Relaxed structures: Fd-3m Si(111) on Pnma YF3(101)

4 cells of Si(111) on 1 of YF3(101), with [1-21] along [010]; the film is strained by +2.8% and +0.4% in the plane and −0.6% along its normal. The learned potential PET-MAD placed the film on the substrate, for up to three pairs of terminations. DFT then relaxed up to 6 Å on each side of the interface, with the rest of the substrate held and the rest of the film rigid, and the same atoms of each slab alone.

The strained slab of Fd-3m Si(111) alone (H4Si64), relaxed in r2SCAN+rVV10:
68
Lattice="6.835 0 0 0 7.7075 0 0 0 38.4" pbc="T T F"
Si 5.339 0.977 7.256
Si 1.922 2.903 7.256
Si 5.339 4.83 7.256
Si 1.922 6.757 7.257
Si 0.772 0.977 7.854
Si 4.189 2.903 7.854
Si 0.772 4.83 7.854
Si 4.189 6.757 7.854
Si 0.786 0.974 10.239
Si 4.204 2.901 10.239
Si 0.786 4.828 10.239
Si 4.204 6.755 10.239
Si 3.049 0.974 10.986
Si 6.466 2.901 10.986
Si 3.049 4.828 10.986
Si 6.466 6.755 10.986
Si 3.044 0.975 13.347
Si 6.462 2.902 13.347
Si 3.044 4.829 13.347
Si 6.462 6.755 13.347
Si 5.31 0.974 14.109
Si 1.893 2.901 14.109
Si 5.31 4.828 14.109
Si 1.893 6.755 14.109
Si 5.323 0.975 16.463
Si 1.905 2.902 16.463
Si 5.323 4.829 16.463
Si 1.905 6.755 16.463
Si 0.754 0.974 17.224
Si 4.171 2.901 17.224
Si 0.754 4.828 17.224
Si 4.171 6.755 17.224
Si 0.766 0.975 19.579
Si 4.183 2.902 19.579
Si 0.766 4.829 19.579
Si 4.183 6.755 19.579
Si 3.032 0.974 20.34
Si 6.45 2.901 20.34
Si 3.032 4.828 20.34
Si 6.45 6.755 20.34
Si 3.044 0.975 22.695
Si 6.462 2.902 22.695
Si 3.044 4.829 22.695
Si 6.462 6.755 22.695
Si 5.31 0.974 23.456
Si 1.893 2.901 23.456
Si 5.31 4.828 23.456
Si 1.893 6.755 23.456
Si 5.308 0.977 25.807
Si 1.89 2.904 25.807
Si 5.308 4.831 25.807
Si 1.89 6.758 25.807
Si 0.736 0.978 26.565
Si 4.154 2.905 26.565
Si 0.736 4.832 26.565
Si 4.154 6.758 26.565
Si 0.736 0.983 28.917
Si 4.154 2.91 28.917
Si 0.736 4.837 28.917
Si 4.154 6.764 28.917
Si 3 0.984 29.647
Si 6.418 2.91 29.647
Si 3 4.837 29.647
Si 6.418 6.764 29.647
H 2.998 0.985 31.142
H 6.415 2.912 31.142
H 2.998 4.839 31.142
H 6.415 6.766 31.142
